Relaxed surfaces of BCBeN3 (P63/m)

Miller indices refer to the conventional cell with roughly a = 4.4 Å, c = 6.8 Å. A slab's termination, or an adsorbate's site, needn't be the most stable one. Unless it was free, the lattice is the bulk crystal's, which may come from another functional.

A (0001) slab (4 B, 4 Be, 4 C and 12 N atoms), relaxed in r2SCAN:
24
Lattice="4.3827 0 0 -2.1914 3.7956 0 0 0 23.6904" pbc="T T F"
B 0 0 6.714
N 1.445 0.135 6.713
N 3.543 1.184 6.713
C 2.191 1.265 6.712
Be 0 2.53 6.719
N 1.586 2.477 6.713
B 0 0 10.134
N 0.606 1.319 10.134
Be 2.191 1.265 10.133
C 0 2.53 10.134
N -1.352 2.612 10.134
N 0.746 3.66 10.134
B 0 0 13.556
N 1.445 0.135 13.556
N 3.543 1.184 13.556
C 2.191 1.265 13.556
Be 0 2.53 13.557
N 1.586 2.477 13.556
B 0 0 16.977
N 0.606 1.319 16.978
Be 2.191 1.265 16.971
C 0 2.53 16.978
N -1.352 2.612 16.978
N 0.746 3.661 16.978
